Relaxed structures: amorphous SiO2/HfO2 with an oxide layer of 75% Nd and 25% Ta

Each slab has the added oxide between SiO2 below and HfO2 above. Learned potentials melted, quenched and relaxed it. DFT then relaxed only its middle, for up to 12 steps.

A slab (Hf24Nd6O110Si24Ta2), relaxed in r2SCAN:
166
Lattice="10.5 0 0 0 10.5 0 0 0 29" pbc="T T F"
O 4.976 3.59 5.038
O 7.311 4.863 5.09
O 5.118 6.359 5.099
O 5.819 0.955 5.24
O 6.064 8.851 5.151
O 8.697 2.614 5.344
O 8.28 0.032 5.371
O 0.345 1.408 5.417
O 3.318 1.573 5.517
Si 5.746 4.946 5.555
Si 4.845 2.131 5.79
O 9.864 5.05 5.848
Si 5.002 7.804 5.828
O 3.46 8.271 5.754
Si 6.719 10.214 5.775
Si 9.296 1.217 5.921
Si 8.514 4.124 5.902
Si 1.825 1.175 6.095
O 1.703 10.051 6.1
O 1.164 7.209 6.306
Si 2.095 8.552 6.58
Si 0.31 5.913 6.88
O 5.679 4.941 7.187
O 5.481 2.404 7.3
O 1.847 2.175 7.383
O 7.958 3.794 7.399
O 5.318 7.782 7.428
O 6.62 9.999 7.413
O 9.252 0.925 7.55
O 1.253 4.799 7.612
Si 6.4 3.652 7.871
O 9.771 6.56 7.905
O 2.117 8.838 8.179
Si 1.799 3.466 8.361
Si 5.643 9.071 8.362
Si 8.332 10.375 8.377
O 8.858 8.914 8.579
O 4.357 10.012 8.68
O 3.175 3.819 9.064
Si 9.407 7.458 9.198
Si 2.832 9.649 9.369
O 0.749 2.887 9.505
O 6.466 3.831 9.47
O 2.053 0.532 9.614
O 7.781 0.67 9.609
O 6.418 8.733 9.665
O 8.107 6.792 9.852
O 0.151 7.738 10.169
Si 1.104 1.59 10.404
Si 6.788 7.415 10.611
O 5.513 6.486 10.66
O 2.605 8.695 10.671
O 10.181 0.86 10.786
Nd 4.014 4.807 10.947
Si 8.596 1.159 10.957
Si 6.991 3.649 11.03
O 8.339 2.731 11.066
Si 1.425 7.629 11.24
O 2.008 6.12 11.305
O 1.97 2.051 11.692
O 5.718 3.027 11.757
O 7.533 4.982 11.827
O 7.387 8.19 11.892
O 7.836 0.406 12.14
O 0.928 7.917 12.758
Si 7.402 9.444 12.91
O 3.603 4.911 13.229
Si 2.052 1.785 13.302
Si 7.336 5.297 13.429
O 5.946 9.903 13.423
Nd 1.395 5.61 13.702
O 0.818 0.816 13.775
O 3.483 1.339 13.841
O 6.323 6.491 13.797
Nd 6.502 1.862 13.904
O 1.348 3.161 13.969
O 8.563 9.31 13.961
O 6.501 4.098 14.122
O 8.802 5.401 14.172
O 8.784 2.155 14.424
Hf 4.799 5.432 14.711
Nd 0.089 9.106 14.757
Nd 4.371 10.017 15.037
Ta 10.435 2.237 15.091
O 2.403 8.72 15.26
O 2.786 5.984 15.476
O 0.216 6.832 15.586
O 4.681 7.519 15.632
O 5.961 0.852 15.892
Ta 9.023 6.013 16.033
Si 3.076 7.474 16.04
O 8.184 7.574 15.999
O 10.465 3.919 16.097
O 0.319 0.765 16.227
O 5.016 4.149 16.152
O 7.575 5.361 17.331
Nd 6.305 7.655 17.408
O 2.774 7.728 17.623
O 4.744 9.567 17.67
O 7.543 9.622 17.733
Hf 6.143 0.633 17.926
O 7.15 2.434 17.854
Hf 5.767 3.982 17.948
O 9.901 5.926 17.93
O 4.636 2.191 17.983
O 10.412 9.202 18.048
O 9.742 2.298 18.087
Hf 0.435 4.016 18.132
O 4.97 5.866 18.145
Hf 0.543 0.706 18.28
O 1.763 2.563 18.442
Hf 0.842 7.391 18.535
O 1.815 5.416 18.635
O 2.289 0.229 19.108
O 7.526 7.542 19.397
Hf 3.61 9.201 19.397
Hf 8.612 9.331 19.405
Hf 3.436 2.072 19.483
Hf 8.328 2.39 19.521
Hf 8.43 5.779 19.494
Hf 3.555 5.99 19.5
O 7.416 0.595 19.696
O 7.228 4.176 19.713
O 4.311 4.008 19.833
O 9.954 0.521 19.95
O 9.889 4.126 19.9
O 2.177 7.705 19.948
O 4.697 0.472 19.953
O 9.947 7.496 19.995
O 4.767 7.64 19.973
O 3.509 2.313 21.611
O 8.76 2.308 21.61
O 3.512 5.806 21.606
O 8.759 5.811 21.606
O 3.509 9.322 21.603
O 8.758 9.321 21.602
O 0.785 2.311 21.809
O 6.035 2.307 21.8
O 0.782 5.808 21.803
O 6.033 5.804 21.807
O 0.782 9.312 21.799
O 6.032 9.307 21.803
Hf 4.916 0.558 22.092
Hf 10.166 0.561 22.094
Hf 4.917 4.054 22.097
Hf 10.168 4.057 22.098
Hf 4.922 7.556 22.093
Hf 10.169 7.561 22.09
Hf 2.253 2.309 23.197
Hf 7.5 2.305 23.192
Hf 2.254 5.808 23.188
Hf 7.505 5.804 23.191
Hf 2.253 9.312 23.187
Hf 7.505 9.309 23.188
O 1.101 0.558 23.621
O 3.542 0.561 23.565
O 6.349 0.558 23.618
O 8.791 0.557 23.567
O 1.104 4.062 23.623
O 3.544 4.059 23.569
O 6.352 4.053 23.622
O 8.792 4.06 23.566
O 1.107 7.56 23.612
O 3.546 7.561 23.559
O 6.357 7.556 23.618
O 8.796 7.562 23.559

A slab (Hf24Nd6O110Si24Ta2), relaxed in r2SCAN:
166
Lattice="10.5 0 0 0 10.5 0 0 0 30" pbc="T T F"
O 4.485 0.013 5.052
O 4.401 7.62 5.115
O 4.502 2.638 5.598
O 2.312 8.982 5.692
Si 3.951 9.093 5.651
O 3.802 5.15 5.794
Si 5.057 1.201 6.049
O 6.688 1.162 6.214
O 2.048 3.235 6.426
Si 3.596 3.694 6.442
Si 4.222 6.594 6.395
O 0.42 6.954 6.829
Si 1.615 8.083 6.901
O 8.996 0.065 7.101
O 10.227 4.294 7.052
O 5.656 6.439 7.138
O 4.698 9.013 7.115
O 8.428 6.353 7.327
O 2.917 7.122 7.31
Si 7.608 0.792 7.53
Si 0.862 3.185 7.527
O 4.47 0.941 7.566
Si 9.959 5.845 7.568
O 0.477 1.61 7.709
O 0.916 9.347 7.702
Si 10.395 0.1 7.963
O 4.059 3.789 7.99
Si 6.963 6.134 8.03
O 6.933 4.547 8.32
Si 5.059 10.08 8.262
O 8.03 2.126 8.401
O 6.671 10.283 8.429
O 1.39 3.783 8.953
O 10.215 5.955 9.19
Si 7.567 3.377 9.308
Si 3.043 3.851 9.283
O 6.774 7.064 9.34
O 9.966 0.117 9.557
O 4.426 9.79 9.728
O 9.077 3.712 9.832
O 3.276 2.439 10.053
O 3.439 5.101 10.139
Nd 4.151 7.154 10.362
O 6.559 3.06 10.487
Si 9.701 5.047 10.452
O 2.018 7.81 10.616
Si 7.416 7.017 10.867
Si 10.224 0.545 11.089
O 8.381 5.754 11.107
O 8.35 8.333 11.063
O 1.159 1.268 11.198
Si 2.549 2.002 11.417
Si 4.585 10.172 11.37
O 0.291 4.626 11.568
O 6.104 7.048 11.754
O 6.041 0.086 11.873
O 9.131 1.391 11.939
O 3.661 0.929 11.956
O 10.439 9.681 11.989
Si 1.556 7.44 12.077
O 4.227 8.804 12.073
O 10.436 7.208 12.317
Si 9.385 8.447 12.312
O 2.414 3.295 12.377
Nd 5.917 2.39 12.463
O 2.312 6.015 12.521
Si 1.503 4.609 12.641
O 2.043 8.374 13.291
O 5.228 4.403 13.427
Si 8.992 1.541 13.616
Nd 6.095 8.678 13.561
O 8.475 8.667 13.617
O 7.426 1.641 13.957
O 9.712 2.933 14.017
Hf 1.231 10.005 14.136
O 1.075 4.694 14.228
O 9.816 0.299 14.251
O 6.999 6.566 14.259
O 1.902 1.368 14.45
Ta 5.318 5.519 14.84
O 4.485 7.295 14.837
Si 10.282 4.027 15.038
O 9.277 5.308 15.073
O 0.254 8.543 15.172
Si 7.944 6.086 15.499
Nd 2.011 7.023 15.48
O 2.647 9.652 15.549
Hf 8.926 9.279 15.715
O 3.837 4.915 15.823
O 6.604 9.572 15.836
O 4.734 1.157 15.863
O 6.797 5.076 16.13
Hf 2.741 1.201 16.208
O 8.588 0.643 16.315
O 8.305 7.356 16.407
O 0.19 3.582 16.507
Hf 6.594 1.026 16.773
Nd 4.5 8.87 16.891
O 0.749 0.894 17.338
O 7.863 2.555 17.552
O 1.914 8.005 17.612
O 9.8 9.149 17.602
O 2.946 2.715 17.695
O 1.875 5.435 17.676
Hf 3.787 4.636 17.819
O 5.506 3.695 17.874
O 4.152 6.767 17.955
O 3.03 10.435 17.981
Hf 9.375 1.088 18.177
O 9.015 5.029 18.237
O 5.404 0.929 18.44
Hf 0.368 4.278 18.442
Hf 1.129 9.698 18.447
Ta 7.218 4.113 18.516
O 7.659 0.079 18.585
Nd 8.785 7.348 18.794
O 6.799 6.02 18.907
O 5.374 8.738 18.927
Hf 3.587 1.464 19.23
Hf 2.337 6.918 19.287
O 10 2.657 19.426
O 0.435 6.064 19.668
O 3.875 5.377 19.832
O 10.143 10.443 19.809
Hf 6.257 10.208 19.935
Hf 5.424 7.018 19.987
O 1.709 3.8 20.061
O 1.431 8.546 20.116
O 7.049 3.342 20.154
O 1.963 1.081 20.434
O 4.4 2.815 20.485
O 7.088 8.423 20.566
O 4.369 0.169 20.733
O 3.763 7.689 21.011
O 9.514 7.729 20.964
Hf 0.544 2.492 21.213
Hf 3.21 4.241 21.463
Hf 0.082 9.507 21.637
O 6.405 6.35 21.733
Hf 5.922 2.64 21.83
Hf 0.185 6.134 21.771
O 6.752 0.476 21.869
O 2.207 5.846 22.014
Hf 3.111 0.755 22.248
O 10.301 4.18 22.295
Hf 7.973 7.798 22.33
O 10.259 1.012 22.391
O 2.358 2.683 22.421
O 4.992 4.307 22.523
O 7.78 2.886 22.586
O 1.825 9.81 22.552
O 0.739 7.721 22.8
Hf 2.83 7.879 22.804
O 8.915 9.477 22.947
O 9.037 6.22 23.036
O 4.827 1.498 23.072
Hf 8.549 1.136 23.507
Hf 5.634 6.02 23.546
O 3.947 9.611 23.504
Hf 5.867 10.062 23.486
Hf 8.673 4.263 23.721
O 6.432 8.091 23.656
O 3.88 6.752 24.048
O 7.019 5.021 24.52
O 9.271 2.607 24.625
O 7.107 0.444 24.676

A slab (Hf24Nd6O110Si24Ta2), relaxed in r2SCAN:
166
Lattice="10.5 0 0 0 10.5 0 0 0 30" pbc="T T F"
O 0.985 2.749 5.446
O 1.237 5.369 5.572
O 4.037 5.784 5.644
O 2.121 0.061 5.82
O 10.129 0.573 5.821
O 2.299 7.861 5.798
O 9.185 4.072 6.028
Si 0.334 4.105 6.143
O 6.572 4.59 6.131
Si 2.515 6.272 6.12
O 8.583 8.67 6.125
Si 1.067 1.28 6.155
O 7.373 2.01 6.208
O 6.233 7.219 6.191
Si 5.492 5.781 6.457
Si 7.741 3.559 6.659
Si 1.964 9.177 6.695
Si 9.562 9.841 6.733
O 6.373 9.893 6.665
Si 7.108 8.425 6.824
Si 7.122 0.737 7.223
O 0.416 9.106 7.245
O 8.574 0.166 7.75
O 1.441 1.63 7.724
O 0.587 4.054 7.744
O 2.531 6.176 7.738
O 5.068 5.57 8.018
O 2.905 9.26 8.021
O 7.752 3.458 8.315
O 3.155 3.699 8.288
O 7.347 8.009 8.383
O 6.284 1.317 8.479
Si 1.657 3.068 8.46
Si 3.575 5.255 8.572
O 8.524 5.82 9.209
Si 3.399 9.45 9.544
Si 7.812 4.418 9.588
Si 8.082 7.341 9.636
O 4.921 10.006 9.663
Si 5.502 1 9.859
O 1.603 2.621 10.038
O 3.317 5.516 10.137
O 2.44 0.058 10.229
O 4.222 1.958 10.214
O 6.338 4.716 10.247
O 9.285 8.229 10.159
O 3.457 8.06 10.341
Si 2.739 1.572 10.775
O 8.577 3.693 10.835
O 6.979 7.156 10.815
O 6.474 1.162 11.139
O 9.634 0.128 11.235
Si 3.478 6.718 11.226
Si 6.29 5.85 11.42
Si 9.613 9.069 11.542
Nd 0.005 2.022 12.009
O 4.872 6.295 11.973
O 0.475 8.428 12.12
O 2.309 1.669 12.298
Si 8.277 3.985 12.443
O 2.454 6.806 12.417
O 8.42 8.591 12.573
Si 6.636 1.412 12.718
O 7.124 5.133 12.663
O 7.894 2.482 12.97
O 9.718 4.309 12.999
Si 1.348 7.671 13.274
O 6.989 0.058 13.493
O 5.401 2.113 13.483
Si 7.522 9.055 13.813
O 10.393 0.991 13.935
O 0.557 6.448 13.981
O 6.343 8.054 14.301
O 1.97 8.731 14.313
Nd 1.756 0.386 15.021
O 0.784 3.635 15.047
Ta 10.107 5.16 14.96
O 4.346 0.316 15.139
O 8.723 6.7 15.053
O 8.451 9.307 15.158
O 4.875 3.983 15.339
Ta 5.129 2.044 15.406
O 8.414 4.229 15.359
Nd 6.381 5.765 15.387
Nd 9.072 1.973 15.486
Si 8.699 7.965 16.057
Nd 5.182 8.914 16.197
O 6.754 1.671 16.259
Nd 2.579 4.36 16.321
O 3.47 2.154 16.471
O 4.277 6.836 16.45
O 0.344 1.256 16.632
O 0.407 5.665 16.594
O 7.246 7.619 16.806
O 9.861 8.158 17.117
O 5.353 0.262 18.223
O 8.944 2.879 18.152
O 8.848 0.361 18.346
O 1.914 2.929 18.281
O 2.247 5.491 18.32
Hf 0.384 6.801 18.34
O 2.066 8.015 18.271
O 2.09 0.322 18.399
O 5.43 2.812 18.354
O 5.595 5.544 18.367
Hf 0.205 1.647 18.549
O 8.886 5.888 18.486
O 5.422 8.141 18.455
Hf 3.665 1.687 18.644
Hf 7.185 1.705 18.588
Hf 3.774 6.907 18.62
Hf 7.11 6.858 18.777
Hf 8.989 4.31 19.818
O 0.064 8.401 19.759
Hf 1.94 9.436 19.816
Hf 1.937 4.248 19.919
Hf 5.46 4.215 19.901
O 7.399 8.455 19.936
Hf 5.413 9.596 19.899
Hf 9.025 9.66 19.922
O 7.272 3.153 20.045
O 3.675 3.123 20.121
O 0.164 3.163 20.058
O 3.686 8.411 20.133
O 0.328 5.694 20.2
O 0.224 0.427 20.299
O 3.794 0.445 20.337
O 7.127 0.496 20.303
O 3.804 5.677 20.328
O 7.185 5.636 20.406
O 1.972 4.536 21.999
O 5.481 4.541 21.995
O 8.979 4.54 22.001
O 1.974 9.784 21.997
O 5.483 9.787 21.995
O 8.984 9.787 21.991
O 1.977 1.808 22.197
O 5.479 1.812 22.187
O 8.978 1.814 22.189
O 1.987 7.061 22.194
O 5.486 7.064 22.185
O 8.989 7.062 22.194
Hf 0.225 0.694 22.48
Hf 3.729 0.696 22.482
Hf 7.231 0.696 22.476
Hf 0.235 5.944 22.487
Hf 3.735 5.947 22.48
Hf 7.235 5.947 22.481
Hf 1.977 3.279 23.582
Hf 5.481 3.281 23.576
Hf 8.978 3.28 23.582
Hf 1.987 8.53 23.582
Hf 5.488 8.529 23.577
Hf 8.989 8.532 23.578
O 3.728 4.571 23.948
O 7.24 9.82 23.946
O 0.224 2.127 24.009
O 3.731 2.131 24.007
O 7.227 2.13 24.005
O 0.229 4.569 23.959
O 7.226 4.572 23.954
O 0.24 7.377 24.014
O 3.742 7.379 24.009
O 7.235 7.38 24.007
O 0.23 9.818 23.952
O 3.732 9.82 23.95

A slab (Hf24Nd6O110Si24Ta2), relaxed in r2SCAN:
166
Lattice="10.5 0 0 0 10.5 0 0 0 29" pbc="T T F"
O 5.09 1.649 5.072
O 2.459 2.173 5.087
O 3.092 10.142 5.054
O 7.808 2.2 5.337
O 2.63 7.328 5.361
Si 3.602 1.123 5.557
O 6.095 4.151 5.598
O 10.441 2.784 5.652
O 2.141 4.635 5.745
O 9.418 0.23 5.815
Si 6.279 2.517 5.788
O 0.182 6.115 5.807
Si 3.26 8.761 5.904
Si 1.507 3.139 5.984
Si 9.194 1.832 6.113
Si 1.749 6.162 6.137
O 4.846 8.746 6.128
O 8.343 5.433 6.244
O 9.32 8.074 6.371
O 6.265 6.781 6.544
Si 6.777 5.261 6.588
Si 9.443 6.507 6.743
O 7.219 9.412 6.667
Si 8.832 9.543 6.767
Si 6.088 8.315 7.034
O 3.617 1.126 7.188
O 6.202 2.205 7.387
O 2.619 8.9 7.382
O 1.699 2.822 7.579
O 8.988 1.961 7.738
O 1.749 6.509 7.745
O 6.53 4.688 8.088
Si 3.077 2.262 8.215
O 4.138 3.494 8.315
O 9.324 9.931 8.266
O 9.465 6.393 8.374
Si 5.746 3.326 8.465
Si 2.61 7.685 8.457
O 5.972 8.357 8.667
Si 9.589 0.906 8.847
O 3.969 6.852 8.77
O 0.678 0.704 9.162
O 3.074 1.631 9.66
Si 5.15 7.445 9.737
O 1.953 8.172 9.864
O 5.967 2.802 9.995
Si 9.492 6.208 9.965
O 8.817 1.294 10.204
Si 1.749 1.042 10.316
O 0.385 5.439 10.263
O 5.826 6.096 10.345
O 8.327 5.254 10.601
O 9.158 7.674 10.652
O 1.056 2.311 11.031
O 4.73 8.305 11.032
O 2.415 10.333 11.178
Si 6.974 5.614 11.408
Si 1.783 8.747 11.377
Si 5.845 2.766 11.623
O 2.854 5.405 11.62
Si 1.288 5.53 11.625
Si 8.438 1.068 11.747
O 0.311 9.41 11.762
Si 9.366 8.66 11.914
O 0.931 7.08 12.044
O 8.341 9.953 12.01
O 6.935 1.588 12.075
O 6.325 4.253 12.094
O 4.52 2.211 12.387
Si 0.478 2.69 12.466
O 6.992 6.753 12.52
O 0.495 4.338 12.636
O 9.519 1.93 12.665
Nd 4.58 10.146 12.654
Nd 4.46 6.637 12.839
O 2.7 8.494 12.77
O 9.414 8.036 13.422
O 1.48 2.068 13.574
O 3.861 4.4 14.003
Hf 0.954 7.924 14.009
O 5.319 8.629 14.093
Ta 3.33 2.542 14.375
O 3.772 0.726 14.587
O 1.451 6.256 14.716
O 6.282 5.706 14.78
Nd 7.497 7.736 14.755
O 1.49 9.389 15.19
Nd 0.024 4.629 15.287
Nd 0.285 0.811 15.635
Ta 4.856 4.99 15.608
O 8.77 9.769 15.698
O 2.08 2.869 15.784
O 4.59 2.96 15.939
O 9.131 6.375 15.864
O 3.84 6.515 15.879
O 9.42 2.614 15.952
Nd 3.468 9.526 16.503
O 2.009 0.938 17.421
O 7.345 7.873 17.422
O 10.259 4.587 17.521
O 5.224 5.082 17.471
O 7.412 1.17 17.626
Hf 3.398 2.507 17.638
O 2.117 7.805 17.595
Hf 8.404 9.753 17.578
Hf 8.826 2.768 17.846
O 2.608 4.513 17.83
O 7.73 4.495 17.78
O 9.922 0.603 17.94
O 4.55 0.71 17.89
Hf 8.888 6.286 17.865
O 4.669 8.228 18.006
Hf 3.588 6.4 18.052
O 9.74 8.364 18.252
O 4.952 2.938 18.994
Hf 6.081 1.191 19.102
Hf 1.001 4.5 19.123
Hf 0.977 1.04 19.172
Hf 6.207 4.543 19.175
Hf 6.193 7.85 19.169
Hf 0.953 7.917 19.173
O 10.269 2.781 19.275
O 10.296 6.175 19.359
O 2.279 2.611 19.547
O 7.078 9.754 19.488
O 4.969 6.217 19.596
O 7.532 6.296 19.606
O 7.425 2.759 19.673
O 2.255 6.274 19.679
O 1.809 9.745 19.677
O 1 1.002 21.297
O 6.25 0.997 21.309
O 0.996 4.498 21.298
O 6.245 4.492 21.311
O 0.998 8 21.299
O 6.247 7.988 21.31
O 3.529 0.997 21.493
O 8.778 0.995 21.503
O 3.525 4.501 21.495
O 8.772 4.492 21.511
O 3.527 7.999 21.495
O 8.775 7.994 21.506
Hf 2.412 2.748 21.776
Hf 7.661 2.742 21.797
Hf 2.411 6.249 21.779
Hf 7.661 6.243 21.797
Hf 2.412 9.749 21.779
Hf 7.664 9.744 21.793
Hf 4.995 0.995 22.89
Hf 10.253 0.996 22.888
Hf 4.994 4.496 22.891
Hf 10.253 4.493 22.889
Hf 4.994 7.995 22.891
Hf 10.251 7.995 22.889
O 1.048 2.748 23.255
O 3.849 2.748 23.306
O 6.291 2.743 23.27
O 9.106 2.742 23.323
O 1.047 6.247 23.256
O 3.849 6.25 23.311
O 6.292 6.241 23.27
O 9.107 6.247 23.319
O 3.848 9.747 23.313
O 6.29 9.745 23.26
O 9.105 9.747 23.319
O 1.046 9.751 23.254

A slab (Hf24Nd6O110Si24Ta2), relaxed in r2SCAN:
166
Lattice="10.5 0 0 0 10.5 0 0 0 30" pbc="T T F"
O 4.387 8.602 5.479
O 2.157 7.042 5.619
O 7.006 9.18 5.644
O 1.742 9.541 5.697
O 4.971 0.527 5.889
O 9.665 8.575 5.906
Si 2.89 8.423 6.054
Si 5.517 9.542 6.196
O 5.868 2.868 6.333
O 10.315 5.756 6.299
O 10.125 0.453 6.426
O 2.182 4.626 6.358
O 7.888 6.806 6.402
O 8.047 4.34 6.503
Si 8.16 8.385 6.478
Si 0.329 9.527 6.516
O 3.144 2.26 6.642
Si 1.388 6 6.596
Si 4.702 1.822 6.8
O 0.4 2.81 6.817
Si 8.85 5.644 6.967
Si 1.938 3.24 7.121
Si 7.188 3.207 7.225
Si 9.874 1.693 7.398
O 8.286 2.009 7.381
O 3.113 8.473 7.671
O 5.635 9.435 7.809
O 1.496 6.551 8.128
O 8.072 8.752 8.072
O 0.643 9.047 8.054
O 4.987 1.571 8.393
O 8.966 5.626 8.591
Si 1.843 8.073 8.595
O 1.97 3.516 8.706
O 6.578 3.609 8.695
O 10.328 1.296 8.883
Si 6.776 9.222 8.936
Si 7.932 4.515 9.414
Si 4.199 1.292 9.76
O 9.022 3.412 9.851
O 6.481 7.903 9.927
O 6.915 10.419 10.036
O 2.197 8.259 10.103
Si 9.932 2.108 10.249
Si 2.186 3.398 10.298
O 3.836 10.425 10.296
O 3.622 2.63 10.446
O 7.186 5.408 10.498
O 0.881 2.645 10.878
Si 7.2 6.954 11.053
O 2.334 4.731 11.212
O 8.745 7.465 11.232
O 9.301 1.387 11.484
Si 1.575 8.448 11.542
O 0.195 9.283 11.649
Si 6.807 10.449 11.701
O 1.186 6.965 12.037
O 6.519 1.514 12.084
O 5.55 9.513 12.217
Si 9.3 8.62 12.258
O 8.101 9.711 12.374
Si 1.542 5.441 12.479
O 6.577 6.743 12.537
O 2.72 8.968 12.555
O 0.154 4.807 12.965
O 7.933 3.827 13.055
Si 4.241 9.385 13.149
Nd 9.993 2.534 13.323
Si 6.911 2.565 13.331
Nd 4.906 5.327 13.292
O 9.737 7.887 13.632
O 3.963 0.371 13.707
O 2.625 5.713 13.651
O 1.744 2.378 13.917
O 5.562 3.228 13.932
O 4.315 8.138 14.232
O 7.861 1.594 14.252
Nd 8.796 5.828 14.25
Nd 1.659 7.745 14.683
Ta 2.782 1.247 14.905
O 2.01 9.991 15.35
O 5.339 5.744 15.404
O 9.774 3.713 15.516
O 6.089 9.677 15.525
O 7.646 7.255 15.818
Hf 5.664 7.759 15.839
O 9.136 9.867 15.756
Hf 7.463 0.451 15.916
O 3.981 1.975 16.039
O 10.366 6.886 16.032
O 1.681 4.761 16.473
O 1.401 1.612 16.616
Nd 5.224 3.735 16.722
O 6.944 2.217 16.787
Ta 0.475 3.3 16.838
Hf 9.065 8.274 16.857
O 2.015 8.004 17.055
Hf 1.718 10.034 17.379
O 4.834 7.819 17.595
Hf 1.126 6.243 17.748
O 7.576 0.057 17.94
O 9.659 2.409 18.077
O 10.472 9.564 18.131
O 6.788 3.994 18.512
O 7.691 8.088 18.521
O 3.698 3.451 18.568
O 0.444 4.388 18.563
O 9.988 7.069 18.61
O 3.291 10.021 18.586
Hf 7.663 2.106 18.716
O 2.571 6.367 19.168
Hf 3.883 8.069 19.261
Si 8.716 7.355 19.556
O 6.048 1.132 19.684
O 1.128 1.172 19.696
Hf 7.107 9.915 19.834
Hf 10.489 2.921 19.944
O 5.027 6.129 19.916
Nd 3.727 1.436 19.975
Hf 3.454 4.733 20.05
O 8.78 0.689 20.091
Hf 0.097 10.025 20.149
Hf 6.63 4.961 20.2
O 8.243 6.085 20.31
O 5.331 8.877 20.41
O 8.587 3.331 20.482
O 1.662 8.831 20.541
O 1.871 3.49 20.644
O 8.894 8.639 20.574
O 5.115 3.561 20.694
O 3.473 4.792 22.245
O 6.975 4.788 22.244
O 10.473 4.791 22.243
O 3.48 10.037 22.24
O 6.974 10.04 22.242
O 10.481 10.042 22.239
O 3.476 2.263 22.43
O 6.971 2.263 22.435
O 10.473 2.265 22.437
O 3.474 7.512 22.441
O 6.978 7.51 22.432
O 10.47 7.514 22.438
Hf 1.724 3.381 22.723
Hf 5.223 3.382 22.725
Hf 8.722 3.38 22.725
Hf 1.723 8.628 22.723
Hf 5.227 8.628 22.724
Hf 8.723 8.63 22.723
Hf 3.476 0.793 23.822
Hf 6.973 0.795 23.826
Hf 10.475 0.793 23.823
Hf 3.471 6.042 23.83
Hf 6.974 6.044 23.827
Hf 10.469 6.043 23.828
O 1.728 1.939 24.247
O 1.721 4.747 24.199
O 5.221 4.75 24.2
O 8.721 4.75 24.199
O 1.728 9.997 24.194
O 5.227 10 24.196
O 8.728 10.003 24.191
O 5.221 1.944 24.253
O 8.722 1.943 24.252
O 1.717 7.189 24.253
O 5.226 7.191 24.251
O 8.72 7.195 24.258
